Relaxed surfaces of TaSc4Mo4TiC10 (R-3m)

Miller indices refer to the conventional cell with roughly a = 3.1 Å, c = 77.9 Å. A slab's termination, or an adsorbate's site, needn't be the most stable one. Unless it was free, the lattice is the bulk crystal's, which may come from another functional.

A (10-14) slab (40 C, 16 Mo, 16 Sc, 4 Ta and 4 Ti atoms), relaxed in r2SCAN with the first 40 atoms held:
80
Lattice="3.1139 0 0 0 26.4342 0 0 0 28.5922" pbc="T T F"
Sc 0 2.905 11.704
Mo 0 15.975 11.725
C 1.557 6.84 12.071
C 0 12.235 12.238
C 0 25.435 12.24
Sc 1.557 18.697 12.258
C 1.557 4.418 12.404
C 0 9.776 12.576
Mo 0 21.409 12.793
Ta 1.557 0.367 12.96
Ti 1.557 13.584 12.96
Mo 0 5.759 13.127
C 0 17.392 13.345
C 1.557 22.75 13.517
C 0 1.733 13.68
Sc 1.557 8.471 13.662
C 0 14.933 13.682
C 1.557 20.328 13.849
Mo 0 11.193 14.196
Sc 0 24.263 14.216
Sc 1.557 3.272 14.376
Mo 1.557 16.342 14.396
C 0 7.207 14.743
C 1.557 12.602 14.91
Sc 0 19.064 14.93
C 1.557 25.802 14.912
C 0 4.785 15.076
C 1.557 10.143 15.247
Mo 1.557 21.776 15.465
Ta 0 0.734 15.632
Ti 0 13.951 15.632
Mo 1.557 6.126 15.799
C 1.557 17.759 16.016
C 0 23.116 16.188
Sc 0 8.838 16.334
C 1.557 2.099 16.352
C 1.557 15.299 16.354
C 0 20.694 16.521
Mo 1.557 11.56 16.868
Sc 1.557 24.63 16.888
Mo 0 20.693 7.775
C 1.557 22.072 8.122
C 1.557 19.465 8.474
Sc 0 23.571 8.831
Mo 0 10.591 9.182
C 1.557 25.104 9.505
C 1.557 11.962 9.631
Sc 0 18.257 9.59
C 1.557 9.35 9.887
Mo 1.557 21.027 10.132
Ta 0 26.343 10.362
Ti 0 13.237 10.452
C 1.557 16.936 10.675
C 0 22.391 10.82
C 1.557 1.352 10.933
Sc 0 8.111 10.98
C 1.557 14.587 11.032
C 0 19.907 11.164
Mo 1.557 10.847 11.548
Sc 1.557 23.851 11.543
Sc 0 3.684 17.049
Mo 0 16.687 17.044
C 1.557 7.627 17.428
C 0 12.948 17.56
Sc 1.557 19.423 17.613
C 0 26.183 17.659
C 1.557 5.144 17.772
C 0 10.599 17.917
Ti 1.557 14.297 18.14
Ta 1.557 1.192 18.23
Mo 0 6.507 18.46
C 0 18.184 18.706
Sc 1.557 9.277 19.002
C 0 15.573 18.961
C 0 2.431 19.088
Mo 1.557 16.943 19.411
Sc 1.557 3.963 19.761
C 0 8.069 20.118
C 0 5.463 20.47
Mo 1.557 6.842 20.817

A (10-17) slab (40 C, 16 Mo, 16 Sc, 4 Ta and 4 Ti atoms), relaxed in r2SCAN with the first 34 atoms held:
80
Lattice="3.1139 0 0 -1.5569 26.9338 0 0 0 27.486" pbc="T T F"
C 1.557 14.566 11.599
C 0 25.503 11.745
Mo 1.557 5.382 11.957
Sc 0 8.134 12.22
Mo 0 16.039 12.17
Ta 0 0 12.325
Sc 1.557 18.8 12.431
Mo 1.557 10.895 12.481
Mo 0 21.552 12.694
C 1.557 1.43 12.906
C 0 12.368 13.052
C 1.557 22.958 13.281
Sc 0 3.031 13.446
C 1.557 6.983 13.421
C 0 9.955 13.632
Ti 1.557 13.782 13.637
C 0 17.609 13.641
Sc 0 24.533 13.827
C 1.557 20.581 13.852
C 1.557 4.606 13.992
C 0 15.196 14.221
C 1.557 26.133 14.367
Mo 0 6.012 14.579
Sc 1.557 8.764 14.842
Mo 1.557 16.669 14.792
Ta 1.557 0.63 14.948
Mo 0 11.525 15.103
Sc 0 19.43 15.053
Mo 1.557 22.182 15.316
C 0 2.06 15.528
C 1.557 12.998 15.674
C 0 23.588 15.903
C 0 7.613 16.043
Sc 1.557 3.661 16.068
Mo 0 20.326 7.772
C 1.557 21.741 7.984
Sc 0 23.293 8.54
C 1.557 19.185 8.59
C 1.557 24.895 9.059
Sc 1.557 7.431 9.669
Sc 0 18.093 9.825
Ta 0 26.195 9.781
Mo 0 10.422 10.128
Mo 1.557 20.905 10.085
C 0 0.779 10.208
C 1.557 11.817 10.452
C 0 22.329 10.635
C 0 6.391 10.732
Sc 1.557 2.343 10.784
C 1.557 9.245 10.99
C 1.557 16.886 11.029
Ti 0 13.17 11.16
C 0 19.893 11.222
Sc 1.557 23.854 11.212
C 0 4.053 11.349
Ti 0 14.392 16.155
C 1.557 10.555 16.317
C 1.557 18.338 16.264
Sc 1.557 25.244 16.5
C 0 5.191 16.636
C 0 21.595 16.551
C 1.557 15.832 16.789
C 0 26.781 17.067
Mo 1.557 6.594 17.197
Mo 0 17.344 17.353
Ta 0 1.344 17.494
Sc 0 9.357 17.529
Mo 1.557 12.185 17.588
Sc 1.557 20.175 17.717
C 1.557 2.632 18.224
C 0 13.536 18.359
Sc 0 4.204 18.741
C 1.557 8.257 18.708
Ti 1.557 15.129 18.678
C 0 19.025 18.846
C 0 12.164 18.851
C 1.557 5.737 19.319
C 0 16.426 19.363
Mo 0 7.12 19.546
Mo 1.557 17.844 19.685

A (1 0 -1 10) slab (40 C, 16 Mo, 16 Sc, 4 Ta and 4 Ti atoms), relaxed in r2SCAN with the first 30 atoms held:
80
Lattice="3.1139 0 0 0 27.6883 0 0 0 25.8997" pbc="T T F"
C 1.557 11.506 11.226
C 0 19.757 11.245
C 0 25.334 11.232
C 1.557 16.779 11.317
Ti 0 12.969 11.675
Ta 1.557 26.813 11.675
C 1.557 9.158 12.032
C 0 0.604 12.117
C 0 6.18 12.104
C 1.557 14.431 12.123
Sc 1.557 2.248 12.503
Sc 1.557 18.725 12.55
Mo 0 15.952 12.551
Mo 0 21.49 12.551
C 0 3.868 12.898
C 1.557 22.945 13.002
Mo 1.557 5.323 13.348
Mo 1.557 10.861 13.348
Sc 0 8.087 13.35
Sc 0 24.565 13.397
C 0 12.381 13.777
C 1.557 20.633 13.796
C 1.557 26.209 13.782
C 0 17.655 13.868
Ta 0 0 14.225
Ti 1.557 13.844 14.225
C 0 10.034 14.583
C 1.557 1.479 14.668
C 1.557 7.056 14.655
C 0 15.307 14.673
Mo 0 19.885 7.724
C 1.557 21.293 7.812
Sc 0 22.874 8.236
Sc 0 6.247 8.349
Mo 1.557 9.241 8.521
C 1.557 24.494 8.606
C 0 10.701 8.683
C 1.557 18.837 8.668
C 0 15.01 8.889
Ti 1.557 12.03 9.244
Ta 0 25.844 9.21
C 1.557 5.312 9.477
C 0 8.196 9.496
C 0 13.662 9.46
C 1.557 27.383 9.486
Sc 0 1.283 9.909
Sc 0 17.854 9.951
Mo 1.557 20.647 10.001
Mo 1.557 15.056 10.147
C 1.557 3.001 10.299
C 0 22.099 10.425
Mo 0 4.342 10.754
Sc 1.557 7.171 10.843
Mo 0 10.011 10.805
Sc 1.557 23.656 10.853
Sc 0 3.156 15.047
Mo 1.557 16.802 15.094
Sc 0 19.642 15.056
Mo 1.557 22.471 15.146
C 1.557 4.714 15.475
C 0 23.812 15.601
Mo 0 11.757 15.753
Mo 0 6.165 15.898
Sc 1.557 8.959 15.948
Sc 1.557 25.53 15.991
C 1.557 13.151 16.44
C 1.557 18.617 16.403
C 0 21.501 16.423
C 0 27.118 16.413
Ta 1.557 0.969 16.689
Ti 0 14.783 16.656
C 1.557 11.803 17.011
C 0 7.976 17.232
C 1.557 16.112 17.217
C 0 2.319 17.294
Mo 0 17.572 17.379
Sc 1.557 20.566 17.551
Sc 1.557 3.939 17.664
C 0 5.52 18.088
Mo 1.557 6.928 18.175

A (10-11) slab (40 C, 16 Mo, 16 Sc, 4 Ta and 4 Ti atoms), relaxed in r2SCAN with the first 34 atoms held:
80
Lattice="3.1139 0 0 -1.5569 26.204 0 0 0 27.2516" pbc="T T F"
Mo 0 15.745 11.363
C 0 11.973 11.492
C 0 9.492 11.577
Mo 0 5.439 11.716
C 0 1.378 11.856
Sc 1.557 23.643 11.991
Sc 1.557 18.399 12.171
Ti 1.557 13.241 12.348
Sc 1.557 8.083 12.525
Sc 1.557 2.838 12.705
C 0 25.104 12.84
Mo 0 21.042 12.98
C 0 16.99 13.119
C 0 14.509 13.204
Mo 0 10.736 13.333
C 0 6.715 13.471
C 0 4.272 13.555
Ta 0 0.185 13.696
C 1.557 22.302 13.836
C 1.557 19.859 13.92
Mo 1.557 15.838 14.058
C 1.557 12.065 14.187
C 1.557 9.584 14.272
Mo 1.557 5.532 14.411
C 1.557 1.47 14.551
Sc 0 23.736 14.686
Sc 0 18.491 14.866
Ti 0 13.333 15.043
Sc 0 8.175 15.22
Sc 0 2.931 15.4
C 1.557 25.196 15.535
Mo 1.557 21.134 15.675
C 1.557 17.082 15.814
C 1.557 14.601 15.899
C 0 25.253 7.439
Mo 0 20.782 7.915
Ta 0 0.046 8.337
Mo 0 10.594 8.301
C 1.557 22.096 8.406
C 1.557 19.5 8.488
C 1.557 9.252 8.882
C 1.557 11.91 8.872
C 1.557 1.417 9.11
Sc 0 23.603 9.12
Sc 0 18.216 9.482
Sc 0 7.911 9.762
Ti 0 13.129 9.815
Sc 0 2.783 9.932
C 1.557 25.065 10.058
Mo 1.557 20.936 10.3
C 1.557 16.792 10.423
C 1.557 6.177 10.522
C 1.557 14.416 10.522
C 1.557 4.53 10.666
Mo 1.557 10.633 10.666
Ta 1.557 0.094 11.033
C 0 22.236 11.104
C 0 19.716 11.212
Mo 1.557 10.818 16.034
C 1.557 6.844 16.187
Ta 1.557 0.396 16.326
C 1.557 4.33 16.269
C 0 20.025 16.585
C 0 22.466 16.586
Mo 0 15.92 16.722
C 0 12.144 16.866
C 0 9.75 16.981
Mo 0 5.619 17.092
C 0 1.5 17.304
Sc 1.557 23.723 17.283
Ti 1.557 13.427 17.574
Sc 1.557 18.594 17.552
Sc 1.557 8.328 17.915
Sc 1.557 2.979 18.127
C 0 14.629 18.518
C 0 17.267 18.519
C 0 7.005 18.905
C 0 4.386 18.983
Mo 1.557 15.95 19.095
Mo 1.557 5.726 19.481

A (01-18) slab (40 C, 16 Mo, 16 Sc, 4 Ta and 4 Ti atoms), relaxed in r2SCAN:
80
Lattice="3.1139 0 0 0 27.1579 0 0 0 27.512" pbc="T T F"
Mo 0 10.091 7.86
C 1.557 8.639 8.028
Sc 0 7.101 8.481
C 1.557 3.844 8.679
C 1.557 5.298 8.724
C 1.557 24.854 8.717
C 1.557 11.16 8.797
Sc 1.557 1.745 9.735
Ta 0 25.678 9.814
Mo 0 4.3 9.851
Sc 1.557 23.033 9.906
Mo 1.557 9.401 10.131
Ti 0 12.03 10.056
Mo 0 20.022 10.36
C 1.557 18.65 10.54
C 0 7.996 10.629
C 1.557 26.821 10.909
C 0 2.509 10.996
C 1.557 13.079 11.064
Sc 0 17.069 11.091
C 0 24.073 11.147
Sc 1.557 6.509 11.257
C 0 10.431 11.333
C 1.557 21.164 11.287
C 1.557 15.437 11.57
C 0 4.939 11.771
Mo 0 14.136 12.2
Sc 0 0.698 12.301
Mo 1.557 3.458 12.256
Ti 1.557 11.449 12.529
Ta 1.557 25.037 12.48
Sc 0 22.206 12.56
Mo 0 8.762 12.717
Mo 1.557 19.427 12.709
C 0 17.993 13.184
C 1.557 7.328 13.293
C 1.557 1.778 13.585
C 0 12.391 13.638
Sc 1.557 16.424 13.692
C 0 25.966 13.653
Sc 0 5.736 13.82
C 1.557 9.768 13.874
C 0 20.381 13.927
C 1.557 23.351 13.859
C 0 14.832 14.219
C 1.557 4.166 14.328
Mo 0 2.732 14.804
Mo 1.557 13.398 14.795
Ti 0 10.71 14.983
Ta 0 24.28 15.032
Sc 1.557 27.112 14.952
Sc 1.557 21.462 15.211
Mo 1.557 8.024 15.312
Mo 0 18.701 15.256
C 1.557 17.22 15.741
C 0 6.722 15.942
C 0 0.996 16.225
C 1.557 11.728 16.179
Sc 0 15.651 16.255
Sc 1.557 5.091 16.421
C 0 9.081 16.448
C 1.557 25.244 16.365
C 1.557 19.651 16.516
C 0 22.497 16.603
C 1.557 14.163 16.883
C 0 3.509 16.972
Mo 1.557 2.138 17.152
Mo 0 12.758 17.381
Ti 1.557 10.129 17.456
Sc 0 26.284 17.606
Mo 1.557 17.859 17.661
Ta 1.557 23.64 17.698
Sc 0 20.415 17.778
C 0 10.999 18.715
C 0 16.862 18.788
C 0 18.316 18.833
C 0 24.464 18.795
Sc 1.557 15.059 19.031
C 0 13.52 19.484
Mo 1.557 12.068 19.652

A (0 1 -1 11) slab (50 C, 20 Mo, 20 Sc, 5 Ta and 5 Ti atoms), relaxed in r2SCAN with the first 41 atoms held:
100
Lattice="3.1139 0 0 1.5569 27.993 0 0 0 28.8477" pbc="T T F"
Sc 3.114 26.207 11.951
Mo 3.114 11.904 12.316
C 1.557 24.581 12.298
Sc 1.557 14.685 12.405
C 3.114 2.202 12.496
C 1.557 4.835 12.529
Ta 3.114 17.515 12.513
Sc 1.557 20.345 12.62
C 1.557 10.45 12.727
Mo 3.114 23.126 12.71
Sc 3.114 8.823 13.074
C 1.557 7.158 13.406
C 1.557 12.737 13.591
Mo 3.114 0.351 13.719
Ti 1.557 3.042 13.774
Mo 3.114 5.733 13.829
C 3.114 15.706 13.751
C 1.557 18.372 13.797
C 3.114 21.341 13.957
C 3.114 26.92 14.142
Sc 1.557 25.255 14.474
Mo 1.557 10.951 14.838
C 3.114 23.628 14.821
Sc 3.114 13.733 14.928
C 1.557 1.249 15.019
Ta 1.557 16.563 15.035
C 3.114 3.883 15.052
Sc 3.114 19.392 15.143
Mo 1.557 22.174 15.232
C 3.114 9.497 15.25
Sc 1.557 7.87 15.597
C 3.114 6.205 15.929
C 3.114 11.784 16.114
Mo 3.114 27.392 16.242
Ti 3.114 2.09 16.297
C 1.557 14.753 16.274
C 3.114 17.419 16.32
Mo 1.557 4.781 16.352
C 1.557 20.388 16.48
C 1.557 25.967 16.665
Sc 3.114 24.302 16.997
C 3.114 3.722 7.786
C 3.114 17.636 8.763
C 1.557 0.737 8.947
Mo 3.114 2.246 8.918
Ti 1.557 4.723 8.904
C 3.114 23.829 9.149
Sc 1.557 27.165 9.271
C 3.114 25.284 9.39
Sc 3.114 15.729 9.802
Ta 1.557 18.374 9.92
C 3.114 5.739 10.02
Mo 1.557 12.695 10.023
C 1.557 3.098 10.139
C 3.114 11.304 10.097
Sc 3.114 21.592 10.086
Mo 1.557 24.148 10.342
Sc 1.557 9.715 10.528
C 3.114 8.035 10.829
C 3.114 13.751 11.029
C 1.557 16.671 11.123
C 3.114 19.422 11.108
Mo 1.557 1.25 11.267
Mo 1.557 6.688 11.281
Ti 3.114 4.002 11.37
C 1.557 22.254 11.39
C 1.557 27.783 11.543
Mo 3.114 10.019 17.346
C 1.557 22.719 17.383
Sc 1.557 12.763 17.501
Ta 3.114 15.614 17.519
C 3.114 0.323 17.564
C 1.557 2.966 17.58
C 1.557 8.498 17.701
Sc 1.557 18.444 17.693
Mo 3.114 21.256 17.763
Sc 3.114 6.877 18.043
C 1.557 5.336 18.506
Mo 1.557 26.393 18.59
Ti 1.557 1.256 18.734
C 1.557 10.858 18.673
Mo 3.114 3.892 18.87
C 1.557 16.454 18.94
C 3.114 13.691 18.975
C 3.114 19.405 19.063
C 3.114 25.247 19.188
Sc 1.557 23.418 19.562
Mo 1.557 8.965 19.662
C 3.114 2.022 20.035
Sc 3.114 11.503 19.99
C 3.114 21.877 19.979
Ta 1.557 14.751 20.144
Mo 1.557 20.451 20.057
Sc 3.114 17.391 20.263
Sc 1.557 6.034 20.736
C 3.114 7.865 20.676
C 3.114 9.312 20.867
C 3.114 4.458 21.041
Mo 1.557 3.006 21.075
C 3.114 15.492 21.3
